Relaxed structures: Fm-3m KCl(100) on R-3c AlF3(01-12)

5 cells of KCl(100) on 4 of AlF3(01-12), with [031] along [2-1-10]; the film is strained by +1.3% and −2.8% in the plane and +0.4% along its normal. The learned potential PET-MAD placed the film on the substrate, for up to three pairs of terminations. DFT then relaxed up to 6 Å on each side of the interface, with the rest of the substrate held and the rest of the film rigid, and the same atoms of each slab alone.

The interface (48 Al, 30 Cl, 144 F and 30 K atoms), relaxed in r2SCAN+rVV10:
252
Lattice="9.5902 0 0 0 9.9938 0 0 0 53.76" pbc="T T F"
F 4.311 1.122 7.422
F 9.107 1.122 7.422
F 4.311 6.119 7.422
F 9.107 6.119 7.422
F 1.105 4.502 8.748
F 5.901 4.502 8.748
F 1.105 9.499 8.748
F 5.901 9.499 8.748
F 1.519 2.048 8.803
F 6.314 2.048 8.803
F 1.519 7.045 8.803
F 6.314 7.045 8.803
Al 0.034 0.986 9.004
Al 4.83 0.986 9.004
Al 0.034 5.983 9.004
Al 4.83 5.983 9.004
Al 2.393 3.463 9.352
Al 7.189 3.463 9.352
Al 2.393 8.46 9.352
Al 7.189 8.46 9.352
F 3.85 2.482 9.514
F 8.645 2.482 9.514
F 3.426 4.879 9.465
F 8.221 4.879 9.465
F 3.85 7.479 9.514
F 8.645 7.479 9.514
F 3.426 9.876 9.465
F 8.221 9.876 9.465
F 0.468 0.884 10.857
F 5.263 0.884 10.857
F 0.468 5.881 10.857
F 5.263 5.881 10.857
F 1.852 3.39 10.997
F 6.647 3.39 10.997
F 1.852 8.387 10.997
F 6.647 8.387 10.997
F 3.352 1.811 12.298
F 8.147 1.811 12.298
F 3.835 4.304 12.295
F 8.63 4.304 12.295
F 3.352 6.808 12.298
F 8.147 6.808 12.298
F 3.835 9.301 12.295
F 8.63 9.301 12.295
Al 0.007 0.793 12.617
Al 4.803 0.793 12.617
Al 0.007 5.79 12.617
Al 4.803 5.79 12.617
Al 2.402 3.288 12.696
Al 7.197 3.288 12.696
Al 2.402 8.285 12.696
Al 7.197 8.285 12.696
F 0.957 2.273 13.014
F 5.752 2.273 13.014
F 1.441 4.771 13.014
F 6.236 4.771 13.014
F 0.957 7.27 13.014
F 5.752 7.27 13.014
F 1.441 9.768 13.014
F 6.236 9.768 13.014
F 4.311 0.692 14.393
F 9.106 0.692 14.393
F 2.882 3.191 14.393
F 7.677 3.191 14.393
F 4.311 5.689 14.393
F 9.106 5.689 14.393
F 2.882 8.187 14.393
F 7.677 8.187 14.393
F 1.441 1.61 15.773
F 6.236 1.61 15.773
F 0.957 4.108 15.773
F 5.752 4.108 15.773
F 1.441 6.607 15.773
F 6.236 6.607 15.773
F 0.957 9.105 15.773
F 5.752 9.105 15.773
Al 0 0.593 16.122
Al 4.795 0.593 16.122
Al 2.398 3.092 16.122
Al 7.193 3.092 16.122
Al 0 5.59 16.122
Al 4.795 5.59 16.122
Al 2.398 8.088 16.122
Al 7.193 8.088 16.122
F 3.839 2.075 16.471
F 8.634 2.075 16.471
F 3.354 4.573 16.471
F 8.149 4.573 16.471
F 3.839 7.072 16.471
F 8.634 7.072 16.471
F 3.354 9.57 16.471
F 8.149 9.57 16.471
F 0.484 0.494 17.851
F 5.28 0.494 17.851
F 1.913 2.993 17.851
F 6.708 2.993 17.851
F 0.484 5.491 17.851
F 5.28 5.491 17.851
F 1.913 7.99 17.851
F 6.708 7.99 17.851
F 3.354 1.412 19.23
F 8.149 1.412 19.23
F 3.839 3.911 19.23
F 8.634 3.911 19.23
F 3.354 6.409 19.23
F 8.149 6.409 19.23
F 3.839 8.908 19.23
F 8.634 8.908 19.23
Al 0 0.395 19.579
Al 4.795 0.395 19.579
Al 2.398 2.894 19.579
Al 7.193 2.894 19.579
Al 0 5.392 19.579
Al 4.795 5.392 19.579
Al 2.398 7.891 19.579
Al 7.193 7.891 19.579
F 0.957 1.877 19.928
F 5.752 1.877 19.928
F 1.441 4.376 19.928
F 6.236 4.376 19.928
F 0.957 6.874 19.928
F 5.752 6.874 19.928
F 1.441 9.373 19.928
F 6.236 9.373 19.928
F 4.311 0.297 21.308
F 9.106 0.297 21.308
F 2.882 2.795 21.308
F 7.677 2.795 21.308
F 4.311 5.294 21.308
F 9.106 5.294 21.308
F 2.882 7.792 21.308
F 7.677 7.792 21.308
F 1.467 6.211 22.65
F 1.459 1.207 22.722
F 6.251 1.232 22.67
F 0.975 3.702 22.682
F 5.777 3.708 22.683
F 6.27 6.205 22.673
F 0.978 8.708 22.739
F 5.761 8.69 22.675
Al 4.82 0.193 22.996
Al 0.026 5.197 22.994
Al 4.821 5.194 22.986
Al 0.001 0.196 23.067
Al 2.417 2.69 23.068
Al 7.212 2.7 23.08
Al 2.42 7.686 23.068
Al 7.208 7.688 23.073
F 3.87 1.671 23.393
F 8.646 1.693 23.39
F 3.392 4.181 23.391
F 8.181 4.187 23.409
F 3.881 6.67 23.374
F 8.663 6.673 23.39
F 3.386 9.171 23.412
F 8.133 9.182 23.375
F 5.41 0.125 24.689
F 0.593 5.088 24.692
F 5.362 5.102 24.689
F 0.4 0.106 24.791
F 2 2.623 24.82
F 1.996 7.484 24.807
F 6.728 7.602 24.828
F 6.766 2.641 24.855
F 8.202 6.012 26.066
F 3.902 8.544 26.073
F 8.142 1.035 26.228
F 3.834 3.575 26.196
F 8.582 8.574 26.221
F 3.411 0.981 26.26
Al 4.847 5.007 26.327
Al 0.061 5.057 26.338
F 3.381 5.978 26.306
Al 4.874 9.986 26.321
F 8.607 3.635 26.35
Al 9.586 0.023 26.611
Al 2.4 2.508 26.625
Al 2.439 7.538 26.612
Al 7.224 7.48 26.643
Al 7.192 2.496 26.686
F 1.467 9.011 26.691
F 0.932 1.533 26.786
F 5.712 1.417 26.894
F 1.372 4.04 26.896
F 5.73 6.418 26.88
F 0.943 6.468 26.937
F 6.111 3.981 26.962
F 6.141 8.949 26.992
F 7.757 7.15 28.208
F 2.982 7.669 28.208
F 7.544 2.406 28.326
F 2.796 2.481 28.263
Cl 9.407 9.862 28.859
K 1.55 3.101 30.51
K 9.03 7.032 30.485
K 3.358 8.913 30.548
K 7.161 1.182 30.59
Cl 8.273 4.125 30.831
K 5.347 5.056 30.808
Cl 2.387 5.984 30.807
Cl 6.207 8.136 30.844
Cl 4.32 1.952 30.891
Cl 7.31 1.096 33.805
Cl 1.495 3.003 33.794
K 2.429 6.026 33.84
Cl 9.173 7.157 33.774
Cl 3.345 9.047 33.786
K 4.399 2.046 33.878
K 8.246 4.125 33.852
Cl 5.338 5.071 33.89
K 6.26 8.1 33.853
K 0.537 0.083 33.968
Cl 0.541 0.079 36.974
K 7.254 1.078 36.974
Cl 4.377 2.078 36.974
K 1.5 3.077 36.974
Cl 8.213 4.077 36.974
K 5.336 5.076 36.974
Cl 2.459 6.075 36.974
K 9.172 7.075 36.974
Cl 6.295 8.074 36.974
K 3.418 9.073 36.974
K 0.541 0.079 40.108
Cl 7.254 1.078 40.108
K 4.377 2.078 40.108
Cl 1.5 3.077 40.108
K 8.213 4.077 40.108
Cl 5.336 5.076 40.108
K 2.459 6.075 40.108
Cl 9.172 7.075 40.108
K 6.295 8.074 40.108
Cl 3.418 9.073 40.108
Cl 0.538 0.075 43.242
K 7.266 1.086 43.243
Cl 4.374 2.074 43.242
K 1.512 3.085 43.243
Cl 8.21 4.073 43.242
K 5.348 5.083 43.243
Cl 2.456 6.072 43.242
K 9.184 7.082 43.243
Cl 6.292 8.071 43.242
K 3.43 9.081 43.243
K 0.542 0.078 46.355
Cl 7.255 1.074 46.372
K 4.378 2.076 46.355
Cl 1.5 3.073 46.372
K 8.215 4.075 46.355
Cl 5.337 5.072 46.372
K 2.46 6.074 46.355
Cl 9.173 7.07 46.372
K 6.297 8.073 46.355
Cl 3.418 9.069 46.372

The strained slab of Fm-3m KCl(100) alone (30 Cl and 30 K atoms), relaxed in r2SCAN+rVV10:
60
Lattice="9.5902 0 0 0 9.9938 0 0 0 28.8" pbc="T T F"
Cl 0.612 0.089 6.58
K 7.324 1.09 6.607
Cl 4.444 2.086 6.578
K 1.57 3.089 6.598
Cl 8.282 4.08 6.582
K 5.407 5.086 6.621
Cl 2.531 6.09 6.573
K 9.248 7.083 6.596
Cl 6.37 8.08 6.577
K 3.492 9.083 6.607
K 0.61 0.086 9.697
Cl 7.321 1.089 9.705
K 4.443 2.083 9.703
Cl 1.567 3.085 9.7
K 8.283 4.09 9.698
Cl 5.401 5.084 9.709
K 2.525 6.081 9.7
Cl 9.24 7.083 9.699
K 6.366 8.086 9.703
Cl 3.486 9.079 9.704
Cl 0.604 0.091 12.829
K 7.317 1.091 12.829
Cl 4.44 2.09 12.829
K 1.563 3.09 12.829
Cl 8.276 4.089 12.829
K 5.399 5.088 12.829
Cl 2.522 6.088 12.829
K 9.235 7.087 12.829
Cl 6.358 8.086 12.829
K 3.481 9.086 12.829
K 0.604 0.091 15.963
Cl 7.317 1.091 15.963
K 4.44 2.09 15.963
Cl 1.563 3.09 15.963
K 8.276 4.089 15.963
Cl 5.399 5.088 15.963
K 2.522 6.088 15.963
Cl 9.235 7.087 15.963
K 6.358 8.086 15.963
Cl 3.481 9.086 15.963
Cl 0.601 0.088 19.097
K 7.329 1.098 19.098
Cl 4.438 2.087 19.097
K 1.575 3.097 19.098
Cl 8.274 4.085 19.097
K 5.411 5.096 19.098
Cl 2.519 6.084 19.097
K 9.247 7.095 19.098
Cl 6.356 8.083 19.097
K 3.493 9.093 19.098
K 0.606 0.09 22.21
Cl 7.318 1.087 22.227
K 4.442 2.089 22.21
Cl 1.564 3.085 22.227
K 8.278 4.088 22.21
Cl 5.4 5.084 22.227
K 2.524 6.086 22.21
Cl 9.236 7.083 22.227
K 6.36 8.085 22.21
Cl 3.482 9.082 22.227
